Relaxed structures: In0.3125Ga0.6875As/In0.3125Ga0.6875As0.5P0.5 on In0.3125Ga0.6875As0.5P0.5(001)

Each layer is strained to the substrate's lattice, and an alloy is one quasirandom cell.

Bulk In0.3125Ga0.6875As, strained in its (001) plane (16 As, 11 Ga and 5 In atoms), relaxed in r2SCAN+rVV10:
32
Lattice="8.0342 0 0 0 8.0342 0 0 0 11.7858" pbc="T T T"
In 0.011 4.053 0.733
Ga 4.013 4.062 0.737
In 0.013 7.993 0.735
In 4.008 8.004 0.738
As 5.937 4.126 2.226
As 2.099 4.017 2.301
As 6.029 7.931 2.322
As 2.009 0.005 2.396
Ga 2.025 2.029 3.776
In 6.013 2.034 3.757
Ga 2.024 6.008 3.761
Ga 6.011 6.005 3.755
As 4.032 6.021 5.181
As 8.019 6.006 5.161
As 0.086 2.018 5.27
As 3.933 2.01 5.29
Ga 4.019 4.049 6.629
Ga 8.03 4.046 6.631
Ga 4.018 7.999 6.628
Ga 8.03 7.996 6.63
As 2.011 4.116 7.992
As 2.021 7.932 8.014
As 6.007 0 8.075
As 6.021 4.016 8.054
In 2.031 2.021 9.503
Ga 6.001 2.025 9.505
Ga 2.027 6.009 9.488
Ga 6.005 6.01 9.493
As 0.014 6.024 10.841
As 4 5.941 10.937
As 7.939 2.004 10.957
As 4.108 2.106 11.056

Bulk In0.3125Ga0.6875As0.5P0.5, strained in its (001) plane (8 As, 11 Ga, 5 In and 8 P atoms), relaxed in r2SCAN+rVV10:
32
Lattice="8.0342 0 0 0 8.0342 0 0 0 11.3617" pbc="T T T"
Ga 0.07 4.042 0.576
Ga 3.952 4.088 0.631
In 0.019 8.02 0.642
Ga 3.994 7.961 0.677
As 6.042 4.036 1.93
P 1.996 4.132 2.015
P 5.923 8.015 1.991
P 2.107 7.927 2.085
In 2.047 2.022 3.449
In 5.978 1.97 3.502
Ga 2.004 6.032 3.497
In 6.042 6.065 3.557
P 0.121 6.138 4.94
As 0.014 1.897 5.031
As 3.914 6.023 5.06
As 3.994 2.006 5.157
In 0.019 4.084 6.407
Ga 3.996 4.036 6.482
Ga 0.076 7.965 6.458
Ga 3.951 8.011 6.526
As 2.088 4.027 7.948
As 5.945 4.04 7.919
P 1.993 8.014 7.889
As 6.046 8.003 7.863
Ga 1.985 1.954 9.239
Ga 6.045 2.006 9.283
Ga 5.999 6.026 9.322
Ga 2.029 6.072 9.28
P 0.014 5.953 10.547
P 0.027 2.087 10.572
P 3.998 6.052 10.64
As 3.985 1.98 10.672

A superlattice of the two layers (36 As, 30 Ga, 18 In and 12 P atoms), relaxed in r2SCAN:
96
Lattice="8.0342 0 0 0 8.0342 0 0 0 34.7213" pbc="T T T"
In 0.055 4.082 0.776
In 0.078 7.943 0.775
In 3.955 7.988 0.825
Ga 3.957 4.068 0.876
As 5.956 4.138 2.248
As 6.048 7.914 2.315
As 2.07 4.023 2.425
As 1.999 8.027 2.508
In 6.029 2.025 3.751
Ga 6.017 6.01 3.782
Ga 2.014 2.025 3.854
Ga 2.018 6.007 3.859
As 4.05 6.018 5.221
As 8.004 6.006 5.211
As 0.067 2.013 5.31
As 3.957 2.006 5.307
Ga 4.028 8.001 6.647
Ga 4.03 4.04 6.651
Ga 8.024 4.041 6.659
Ga 8.024 7.996 6.656
As 2.013 4.112 8.002
As 2.022 7.934 8.014
As 6.011 0.001 8.087
As 6.024 4.015 8.073
In 2.029 2.014 9.505
Ga 6.009 2.021 9.498
Ga 2.026 6.015 9.484
Ga 6.015 6.016 9.489
As 0.013 6.029 10.838
As 4.01 5.958 10.91
As 7.935 1.999 10.951
As 4.118 2.094 11.028
Ga 4.024 4.063 12.448
In 0.005 4.05 12.498
In 4.031 8.006 12.507
In 8.032 7.995 12.518
As 2.131 4.02 13.992
As 5.912 4.122 13.963
As 2.02 0.017 14.132
As 6.027 7.94 14.128
Ga 2.047 5.996 15.443
Ga 2.061 2.058 15.474
In 5.982 2.067 15.539
Ga 5.984 5.975 15.512
As 0.021 5.917 16.804
As 0.131 2.134 16.93
As 3.99 6.017 16.925
As 3.89 2.019 17.071
In 0.042 8.002 18.344
Ga 0.095 4.072 18.375
Ga 3.936 4.073 18.403
Ga 3.964 7.982 18.381
As 6.04 4.041 19.668
P 5.921 8.024 19.664
P 2.005 4.155 19.796
P 2.105 7.916 19.815
In 2.043 2.015 21.17
In 5.977 1.96 21.206
Ga 2.011 6.046 21.247
In 6.03 6.089 21.257
P 0.107 6.147 22.643
As 0.007 1.894 22.734
As 3.923 6.032 22.781
As 3.996 2.005 22.859
In 0.014 4.087 24.095
Ga 3.999 4.035 24.183
Ga 0.07 7.966 24.151
Ga 3.953 8.018 24.225
As 6.047 8.007 25.542
As 2.083 4.029 25.634
As 5.947 4.04 25.61
P 1.99 8.015 25.564
Ga 1.983 1.946 26.908
Ga 6.048 1.998 26.953
Ga 5.999 6.036 26.992
Ga 2.025 6.083 26.951
P 0.024 2.068 28.231
P 0.011 5.968 28.212
As 3.988 1.963 28.324
P 3.998 6.066 28.296
Ga 0.067 4.034 29.554
Ga 3.951 4.083 29.598
In 0.008 8.021 29.693
Ga 3.999 7.961 29.713
As 6.036 4.034 30.876
P 1.999 4.112 30.956
P 2.109 7.928 31.117
P 5.914 8.013 31.057
In 2.054 2.051 32.442
Ga 2.001 5.974 32.444
In 5.962 2.025 32.5
In 6.038 6.004 32.554
P 0.144 6.012 33.879
As 0.011 1.995 33.998
As 3.88 5.905 34.006
As 3.987 2.126 34.157
